Relaxed structures: Pnma LaCrO3(100) on F-43m InSb(110)

2 cells of LaCrO3(100) on 3 of InSb(110), with [010] along [1-1-2]; the film is strained by +3.3% and +2.5% in the plane and −2.0% along its normal. The learned potential PET-MAD placed the film on the substrate, for up to three pairs of terminations. DFT then relaxed up to 6 Å on each side of the interface, with the rest of the substrate held and the rest of the film rigid, and the same atoms of each slab alone.

The interface (28 Cr, 30 In, 28 La, 84 O and 30 Sb atoms), relaxed in r2SCAN+rVV10:
200
Lattice="4.6157 6.5275 0 -9.2313 6.5275 0 0 0 56" pbc="T T F"
Sb -4.616 5.098 7.455
Sb 0 5.098 7.455
Sb -4.616 11.625 7.455
In -2.311 3.734 8.273
In 2.305 3.734 8.273
In -2.311 10.262 8.273
In -4.609 6.472 9.956
In 0.006 6.472 9.956
In -4.609 13 9.956
Sb -6.917 8.11 10.05
Sb -2.302 8.11 10.05
Sb 2.314 8.11 10.05
In -2.308 3.264 12.325
In 2.308 3.264 12.325
Sb -4.616 4.896 12.325
Sb 0 4.896 12.325
In -2.308 9.791 12.325
Sb -4.616 11.423 12.325
In 0 0 14.633
Sb -2.308 1.632 14.633
In -4.616 6.527 14.633
In 0 6.527 14.633
Sb -6.924 8.159 14.633
Sb -2.308 8.159 14.633
In -2.308 3.264 16.94
In 2.308 3.264 16.94
Sb -4.616 4.896 16.94
Sb 0 4.896 16.94
In -2.308 9.791 16.94
Sb -4.616 11.423 16.94
In 0 0 19.248
Sb -2.308 1.632 19.248
In -4.616 6.527 19.248
In 0 6.527 19.248
Sb -6.924 8.159 19.248
Sb -2.308 8.159 19.248
In -2.308 3.264 21.556
In 2.308 3.264 21.556
Sb -4.616 4.896 21.556
Sb 0 4.896 21.556
In -2.308 9.791 21.556
Sb -4.616 11.423 21.556
In 0 0 23.864
Sb -2.308 1.632 23.864
In -4.616 6.527 23.864
In 0 6.527 23.864
Sb -6.924 8.159 23.864
Sb -2.308 8.159 23.864
Sb -4.717 4.717 26.029
In -6.776 9.893 26.016
In -2.308 3.319 26.141
Sb 0.06 4.88 26.172
In -2.473 9.687 26.272
Sb -4.586 11.578 26.283
In 0.057 0.7 28.196
Sb -6.623 8.253 28.22
In 0.013 6.767 28.257
In -4.583 6.211 28.358
Sb -2.389 2.02 28.642
Sb -2.465 8.079 28.641
O -4.385 4.81 30.012
O -0.192 6.191 30.338
O 0.315 0.722 30.367
O -4.86 9.671 30.523
Cr -1.091 1.761 31.301
La -2.272 5.068 31.252
Cr -3.533 8.606 31.334
O -0.19 3.655 31.415
Cr -5.64 5.22 31.393
Cr 1.053 5.232 31.442
La -6.901 8.43 31.388
La -0.148 8.434 31.403
O 2.515 6.58 31.488
O -4.919 7.09 31.488
O -2.004 9.975 31.532
La -4.685 11.681 31.49
O -2.213 7.275 32.343
O -2.574 2.637 32.421
O 2.329 4.063 32.471
O -7.122 5.891 32.578
O -4.407 4.692 32.678
O -0.045 1.361 32.853
O 0.323 6.059 32.947
O -4.242 9.287 33.031
O -0.293 8.683 33.93
La 0.019 3.545 33.973
Cr -3.458 3.581 33.967
O -1.992 4.982 34.012
Cr -8.1 6.847 34.032
Cr -1.149 6.827 33.992
La -4.575 6.874 33.956
O -6.644 8.272 34.05
Cr -5.75 10.091 34.049
La 2.345 6.87 34.06
La -2.283 10.155 34.078
O -4.896 11.923 34.052
O 2.02 4.269 35.179
O -2.58 7.541 35.156
O -2.471 2.537 35.339
O -4.455 4.659 35.289
O 0.181 1.399 35.354
O -7.094 5.82 35.39
O 0.012 6.374 35.539
O -4.616 9.617 35.577
La -2.306 5.236 36.602
La -6.921 8.499 36.602
Cr -1.123 1.953 36.691
O -0.281 3.815 36.726
Cr -5.738 5.216 36.691
Cr 1.186 5.216 36.691
O 2.653 6.616 36.654
O -4.897 7.079 36.726
Cr -3.43 8.48 36.691
O -1.963 9.88 36.654
La 0.062 8.465 36.779
La -4.554 11.728 36.779
O 0.316 1.311 37.897
O 2.277 4.066 37.897
O -4.3 4.575 37.897
O -2.338 7.33 37.897
O -2.342 2.434 38.162
O -6.958 5.698 38.162
O 0.317 6.205 38.166
O -4.299 9.469 38.166
La 0.063 3.567 39.286
La -4.553 6.831 39.286
O -0.282 8.711 39.333
O -4.897 11.975 39.333
Cr -3.429 3.584 39.37
O -1.962 4.985 39.408
Cr -8.045 6.848 39.37
Cr -1.123 6.848 39.372
O -6.578 8.248 39.408
Cr -5.738 10.112 39.372
La 2.31 6.868 39.461
La -2.306 10.132 39.461
O 0.1 1.471 40.583
O 2.055 4.227 40.58
O -4.516 4.735 40.583
O -2.56 7.491 40.58
O -2.558 2.592 40.842
O -7.173 5.856 40.842
O 0.095 6.369 40.845
O -4.52 9.633 40.845
La -2.306 5.236 41.965
O 2.653 6.616 42.016
La -6.921 8.499 41.965
O -1.963 9.88 42.016
Cr -1.123 1.953 42.053
O -0.281 3.815 42.089
Cr -5.738 5.216 42.053
Cr 1.186 5.216 42.054
O -4.897 7.079 42.089
Cr -3.43 8.48 42.054
La 0.062 8.465 42.142
La -4.554 11.728 42.142
O 0.316 1.311 43.26
O 2.277 4.066 43.26
O -4.3 4.575 43.26
O -2.338 7.33 43.26
O -2.401 2.469 43.431
O -7.017 5.732 43.431
O 0.363 6.259 43.605
O -4.252 9.523 43.605
La 0.019 3.457 44.719
Cr -3.361 3.597 44.744
La -4.596 6.721 44.719
Cr -7.977 6.861 44.744
Cr -1.157 6.878 44.697
Cr -5.773 10.142 44.697
O -1.818 5.045 44.789
O -6.434 8.309 44.789
O -0.268 8.663 44.835
O -4.884 11.927 44.835
La 2.313 6.888 44.902
La -2.302 10.152 44.902
O -2.276 2.532 45.917
O 2.032 4.324 45.852
O -6.892 5.795 45.917
O -2.584 7.588 45.852
O 0.406 1.369 46.069
O -4.21 4.633 46.069
O 0.148 6.315 46.715
O -4.468 9.579 46.715
La -2.269 5.305 47.408
La -6.885 8.569 47.408
O -0.222 3.668 47.496
Cr 1.215 4.98 47.469
O -4.838 6.931 47.496
Cr -3.401 8.244 47.469
La -0.081 8.676 47.531
La -4.697 11.94 47.531
Cr -1.492 2.272 47.604
Cr -6.108 5.536 47.604
O 2.841 6.977 47.575
O -1.775 10.241 47.575
O -2.849 3.211 48.501
O 2.526 4.209 48.474
O -7.465 6.475 48.501
O -2.09 7.473 48.474

The strained slab of Pnma LaCrO3(100) alone (28 Cr, 28 La and 84 O atoms), relaxed in r2SCAN+rVV10:
140
Lattice="4.6157 6.5275 0 -9.2313 6.5275 0 0 0 32" pbc="T T F"
O 0.392 0.885 7.021
O -4.224 4.149 7.021
O -0.305 6.284 7.064
O -4.921 9.548 7.064
Cr -0.995 1.755 7.982
O -0.232 3.67 8.024
Cr -5.611 5.019 7.982
La -2.284 5.073 7.973
Cr 0.984 5.286 8.026
O 2.506 6.623 8.004
O -4.848 6.933 8.024
La -6.9 8.336 7.973
La -0.098 8.422 7.989
Cr -3.632 8.55 8.026
O -2.11 9.886 8.004
La -4.713 11.686 7.989
O 2.333 4.039 9.027
O -2.283 7.303 9.027
O -2.584 2.597 9.094
O -7.199 5.86 9.094
O -0.078 1.376 9.534
O -4.694 4.639 9.534
O 0.344 6.007 9.623
O -4.272 9.271 9.623
Cr -3.488 3.544 10.623
La 0.025 3.562 10.604
O -2.034 4.974 10.599
Cr -8.104 6.807 10.623
La -4.591 6.825 10.604
Cr -1.154 6.819 10.627
O -6.649 8.237 10.599
O -0.298 8.642 10.607
Cr -5.769 10.082 10.627
O -4.914 11.906 10.607
La 2.343 6.871 10.673
La -2.273 10.135 10.673
O 2.026 4.238 11.794
O -2.59 7.502 11.794
O 0.213 1.357 11.989
O -2.453 2.517 11.963
O -4.403 4.621 11.989
O -7.068 5.78 11.963
O -0.002 6.336 12.172
O -4.618 9.6 12.171
La -2.303 5.215 13.222
La -6.918 8.479 13.222
Cr -1.12 1.932 13.31
O -0.278 3.795 13.345
Cr -5.736 5.196 13.31
Cr 1.189 5.195 13.31
O 2.656 6.596 13.273
O -4.894 7.058 13.345
Cr -3.427 8.459 13.31
O -1.96 9.859 13.273
La 0.065 8.444 13.398
La -4.551 11.707 13.398
O 0.319 1.29 14.516
O 2.28 4.045 14.516
O -4.297 4.554 14.516
O -2.335 7.309 14.516
O -2.339 2.413 14.781
O -6.955 5.677 14.781
O 0.32 6.184 14.785
O -4.296 9.448 14.785
La 0.066 3.546 15.905
La -4.55 6.81 15.905
Cr -3.427 3.563 15.989
O -1.96 4.964 16.026
Cr -8.042 6.827 15.989
Cr -1.12 6.827 15.991
O -6.575 8.227 16.026
O -0.279 8.69 15.952
Cr -5.736 10.091 15.991
O -4.894 11.954 15.952
La 2.312 6.847 16.08
La -2.303 10.111 16.08
O 0.103 1.45 17.202
O 2.058 4.206 17.198
O -4.513 4.714 17.202
O -2.558 7.47 17.198
O -2.555 2.571 17.461
O -7.171 5.835 17.461
O 0.098 6.348 17.463
O -4.518 9.612 17.463
La -2.303 5.215 18.584
O 2.656 6.596 18.635
La -6.918 8.479 18.584
O -1.96 9.859 18.635
Cr -1.12 1.932 18.672
O -0.278 3.795 18.708
Cr -5.736 5.196 18.672
Cr 1.189 5.195 18.673
O -4.894 7.058 18.708
Cr -3.427 8.459 18.673
La 0.065 8.444 18.761
La -4.551 11.707 18.761
O 0.319 1.29 19.879
O 2.28 4.045 19.879
O -4.297 4.554 19.879
O -2.335 7.309 19.879
O -2.398 2.448 20.049
O -7.014 5.712 20.049
O 0.366 6.239 20.224
O -4.249 9.502 20.224
La 0.022 3.436 21.338
La -4.594 6.7 21.338
Cr -1.155 6.857 21.317
Cr -5.77 10.121 21.317
Cr -3.358 3.576 21.363
O -1.815 5.024 21.408
Cr -7.974 6.84 21.363
O -6.431 8.288 21.408
La 2.316 6.867 21.521
O -0.265 8.642 21.454
La -2.299 10.131 21.521
O -4.881 11.906 21.454
O -2.274 2.511 22.536
O 2.035 4.303 22.471
O -6.889 5.774 22.536
O -2.581 7.567 22.471
O 0.409 1.349 22.688
O -4.207 4.612 22.688
O 0.151 6.294 23.334
O -4.465 9.558 23.334
La -2.266 5.284 24.027
La -6.882 8.548 24.027
O -0.219 3.647 24.115
Cr 1.218 4.96 24.088
O -4.835 6.91 24.115
Cr -3.398 8.223 24.088
La -0.078 8.655 24.149
La -4.694 11.919 24.149
Cr -1.49 2.251 24.223
Cr -6.105 5.515 24.223
O 2.844 6.956 24.194
O -1.772 10.22 24.194
O -2.846 3.19 25.12
O 2.529 4.188 25.093
O -7.462 6.454 25.12
O -2.087 7.452 25.093

The interface (28 Cr, 30 In, 28 La, 84 O and 30 Sb atoms), relaxed in r2SCAN+rVV10:
200
Lattice="4.6157 6.5275 0 -9.2313 6.5275 0 0 0 56" pbc="T T F"
Sb -4.616 5.098 7.464
Sb 0 5.098 7.464
Sb -4.616 11.625 7.464
In -2.311 3.734 8.281
In 2.305 3.734 8.281
In -2.311 10.262 8.281
In -4.609 6.472 9.964
In 0.006 6.472 9.964
In -4.609 13 9.964
Sb -6.917 8.11 10.059
Sb -2.302 8.11 10.059
Sb 2.314 8.11 10.059
In -2.308 3.264 12.333
In 2.308 3.264 12.333
Sb -4.616 4.896 12.333
Sb 0 4.896 12.333
In -2.308 9.791 12.333
Sb -4.616 11.423 12.333
In 0 0 14.641
Sb -2.308 1.632 14.641
In -4.616 6.527 14.641
In 0 6.527 14.641
Sb -6.924 8.159 14.641
Sb -2.308 8.159 14.641
In -2.308 3.264 16.949
In 2.308 3.264 16.949
Sb -4.616 4.896 16.949
Sb 0 4.896 16.949
In -2.308 9.791 16.949
Sb -4.616 11.423 16.949
In 0 0 19.256
Sb -2.308 1.632 19.256
In -4.616 6.527 19.256
In 0 6.527 19.256
Sb -6.924 8.159 19.256
Sb -2.308 8.159 19.256
In -2.308 3.264 21.564
In 2.308 3.264 21.564
Sb -4.616 4.896 21.564
Sb 0 4.896 21.564
In -2.308 9.791 21.564
Sb -4.616 11.423 21.564
In 0 0 23.872
Sb -2.308 1.632 23.872
In -4.616 6.527 23.872
In 0 6.527 23.872
Sb -6.924 8.159 23.872
Sb -2.308 8.159 23.872
In -2.011 3.463 25.926
Sb -4.502 4.761 26.002
In -2.372 9.962 26.102
Sb -4.816 11.325 26.14
Sb 0.26 5.065 26.287
In -7.003 9.5 26.392
In -4.449 6.442 28.188
Sb -2.123 8.084 28.186
In 4.103 6.549 28.322
Sb -2.249 2.286 28.37
In 0.392 6.821 28.613
Sb -6.982 7.592 28.584
O 2.987 5.628 30.022
O -2.049 8.831 30.1
O -4.159 5.782 30.214
O 0.425 2.672 30.47
La -6.121 4.659 31.244
Cr -0.561 7.897 31.217
Cr -7.428 8.121 31.249
La -1.442 1.401 31.333
La 0.735 4.72 31.265
Cr -2.863 4.762 31.289
Cr -5.153 11.304 31.323
O -4.246 3.26 31.404
O -1.404 6.101 31.364
O -8.705 6.492 31.401
La -3.996 7.974 31.43
O -5.984 9.504 31.408
O -6.138 6.864 32.303
O -3.619 10.47 32.296
O -1.649 3.596 32.376
O 0.935 7.264 32.375
O 2.995 5.294 32.756
O -3.634 5.614 32.8
O -1.699 8.466 32.75
O 1.013 2.242 32.949
La -3.911 3.044 33.818
La -8.501 6.367 33.847
Cr -0.463 3.097 33.935
O -5.958 4.519 33.879
O 0.419 4.906 33.87
Cr -5.087 6.353 33.919
Cr 1.812 6.36 33.916
O -4.241 8.196 33.909
Cr -2.782 9.608 33.905
O -1.361 1.267 33.968
La -1.603 6.332 33.983
La -6.267 9.643 34.024
O -1.925 3.793 35.086
O -6.53 7.038 35.087
O 0.7 7.47 35.098
O -3.895 10.763 35.088
O 2.696 5.409 35.409
O -3.934 5.866 35.434
O -1.913 8.696 35.418
O 0.664 2.619 35.476
La -1.66 1.489 36.507
La -6.276 4.753 36.507
O -4.252 3.332 36.631
Cr -2.785 4.733 36.596
O -1.317 6.133 36.558
O -8.867 6.596 36.631
Cr -7.4 7.997 36.596
Cr -0.477 7.997 36.595
O -5.933 9.397 36.558
Cr -5.093 11.261 36.595
La 0.707 4.718 36.684
La -3.909 7.981 36.684
O -1.693 3.583 37.802
O -6.309 6.847 37.802
O 0.961 7.356 37.802
O -3.655 10.619 37.802
O 0.963 2.458 38.071
O 2.919 5.215 38.066
O -3.653 5.722 38.071
O -1.697 8.479 38.066
La -3.907 3.084 39.19
O 0.364 4.965 39.238
La -8.523 6.348 39.19
O -4.252 8.228 39.238
O -1.317 1.238 39.312
Cr -0.477 3.101 39.276
O -5.933 4.502 39.312
Cr -5.093 6.365 39.276
Cr 1.832 6.365 39.275
Cr -2.784 9.629 39.275
La -1.661 6.385 39.365
La -6.276 9.649 39.365
O -1.915 3.744 40.484
O -6.531 7.008 40.484
O 0.745 7.516 40.487
O -3.87 10.779 40.487
O 0.741 2.622 40.749
O 2.703 5.373 40.747
O -3.875 5.886 40.749
O -1.912 8.637 40.747
La -1.66 1.489 41.87
La -6.276 4.753 41.87
O -1.317 6.133 41.921
O -5.933 9.397 41.921
O -4.252 3.332 41.993
Cr -2.785 4.733 41.958
La 0.707 4.718 42.046
O -8.867 6.596 41.993
Cr -7.4 7.997 41.958
La -3.909 7.981 42.046
Cr -0.477 7.997 41.958
Cr -5.093 11.261 41.958
O -1.693 3.583 43.164
O -6.309 6.847 43.164
O 0.961 7.356 43.164
O -3.655 10.619 43.164
O 0.947 2.46 43.472
O 2.907 5.242 43.467
O -3.669 5.724 43.472
O -1.709 8.506 43.467
La -3.948 3.113 44.51
La -8.564 6.377 44.51
O -1.319 1.244 44.69
Cr -0.493 3.095 44.685
O -5.934 4.508 44.69
O 0.37 4.954 44.703
Cr -5.109 6.359 44.685
Cr 1.829 6.385 44.686
O -4.245 8.218 44.703
Cr -2.786 9.649 44.686
La -1.712 6.426 44.808
La -6.328 9.69 44.808
O -1.985 3.786 45.722
O -6.6 7.049 45.722
O 0.682 7.56 45.723
O -3.933 10.824 45.723
O 0.666 2.601 46.32
O 2.687 5.448 46.328
O -3.949 5.865 46.32
O -1.928 8.711 46.328
O -1.436 6.217 47.201
O -6.052 9.48 47.201
La -1.709 1.53 47.308
Cr -2.74 4.58 47.275
La -6.324 4.794 47.308
Cr -7.356 7.844 47.275
Cr -0.316 8.015 47.276
Cr -4.932 11.279 47.276
O -4.313 3.371 47.383
O -8.928 6.635 47.383
La 0.471 4.881 47.487
La -4.144 8.145 47.487
O -1.462 3.668 48.326
O -6.077 6.932 48.326
O 0.959 7.106 48.326
O -3.657 10.37 48.326

The strained slab of Pnma LaCrO3(100) alone (28 Cr, 28 La and 84 O atoms), relaxed in r2SCAN+rVV10:
140
Lattice="4.6157 6.5275 0 -9.2313 6.5275 0 0 0 32" pbc="T T F"
O 0.528 3.052 7.056
O 2.716 6.145 7.053
O -4.087 6.316 7.056
O -1.899 9.408 7.053
La -1.38 1.826 7.9
La -5.995 5.088 7.901
La 0.811 5.173 8.044
Cr -2.785 5.334 8.028
O -1.283 6.653 7.973
La -3.806 8.439 8.045
Cr -0.545 8.505 8.025
Cr -7.401 8.598 8.027
O -5.9 9.917 7.971
Cr -5.16 11.769 8.025
O -4.057 3.718 8.075
O -8.674 6.982 8.076
O -1.499 4.075 9.048
O -6.113 7.34 9.047
O 1.077 7.714 9.048
O -3.539 10.975 9.047
O 1.144 2.789 9.599
O 3.163 5.647 9.597
O -3.471 6.051 9.601
O -1.452 8.912 9.598
La -3.757 3.505 10.521
La -8.375 6.771 10.523
O -1.219 1.71 10.602
Cr -0.358 3.549 10.622
O -5.833 4.972 10.601
O 0.517 5.378 10.601
Cr -4.973 6.812 10.622
Cr 1.95 6.813 10.62
O -4.098 8.641 10.601
Cr -2.665 10.076 10.621
La -1.478 6.787 10.761
La -6.093 10.051 10.76
O -1.792 4.22 11.806
O -6.408 7.482 11.806
O 0.837 7.937 11.807
O -3.778 11.202 11.806
O 0.8 3.056 12.158
O 2.804 5.888 12.157
O -3.816 6.321 12.159
O -1.813 9.152 12.157
La -1.539 1.934 13.22
La -6.154 5.198 13.22
O -4.13 3.777 13.344
Cr -2.663 5.178 13.309
O -1.196 6.578 13.271
O -8.746 7.041 13.344
Cr -7.279 8.442 13.309
Cr -0.356 8.442 13.308
O -5.811 9.842 13.271
Cr -4.972 11.706 13.308
La 0.829 5.163 13.397
La -3.787 8.427 13.397
O -1.571 4.028 14.515
O -6.187 7.292 14.515
O 1.083 7.801 14.515
O -3.533 11.064 14.515
O 1.084 2.903 14.784
O 3.041 5.66 14.779
O -3.531 6.167 14.784
O -1.575 8.924 14.779
La -3.786 3.529 15.903
La -8.401 6.793 15.903
O -1.195 1.683 16.025
Cr -0.356 3.546 15.989
O -5.811 4.947 16.025
O 0.485 5.41 15.951
Cr -4.971 6.81 15.989
Cr 1.953 6.81 15.988
O -4.13 8.673 15.951
Cr -2.662 10.074 15.988
La -1.539 6.83 16.078
La -6.155 10.094 16.078
O -1.794 4.189 17.197
O -6.409 7.453 17.197
O 0.867 7.961 17.2
O -3.749 11.224 17.2
O 0.862 3.067 17.462
O 2.825 5.818 17.459
O -3.753 6.331 17.462
O -1.791 9.082 17.459
La -1.539 1.934 18.582
La -6.154 5.198 18.582
O -1.196 6.578 18.634
O -5.811 9.842 18.634
O -4.13 3.777 18.706
Cr -2.663 5.178 18.671
O -8.746 7.041 18.706
Cr -7.279 8.442 18.671
Cr -0.356 8.442 18.671
Cr -4.972 11.706 18.671
La 0.829 5.163 18.759
La -3.787 8.427 18.759
O -1.571 4.028 19.877
O -6.187 7.292 19.877
O 1.083 7.801 19.877
O -3.533 11.064 19.877
O 1.069 2.905 20.185
O 3.028 5.687 20.18
O -3.547 6.169 20.185
O -1.587 8.951 20.18
La -3.826 3.558 21.223
La -8.442 6.822 21.223
O -1.197 1.689 21.403
Cr -0.372 3.54 21.398
O -5.813 4.953 21.403
O 0.492 5.399 21.416
Cr -4.987 6.804 21.398
Cr 1.951 6.83 21.399
O -4.124 8.663 21.416
Cr -2.665 10.094 21.399
La -1.59 6.871 21.521
La -6.206 10.135 21.521
O -1.863 4.231 22.435
O -6.479 7.494 22.435
O 0.804 8.005 22.436
O -3.812 11.269 22.436
O 0.788 3.046 23.033
O 2.809 5.893 23.041
O -3.828 6.31 23.033
O -1.807 9.156 23.041
O -1.314 6.662 23.914
O -5.93 9.925 23.914
La -1.587 1.975 24.021
Cr -2.619 5.025 23.988
La -6.203 5.239 24.021
Cr -7.234 8.289 23.988
Cr -0.194 8.46 23.989
Cr -4.81 11.724 23.989
O -4.191 3.816 24.096
O -8.807 7.08 24.096
La 0.593 5.326 24.2
La -4.023 8.59 24.2
O -1.34 4.113 25.039
O -5.956 7.377 25.039
O 1.08 7.551 25.039
O -3.535 10.815 25.039
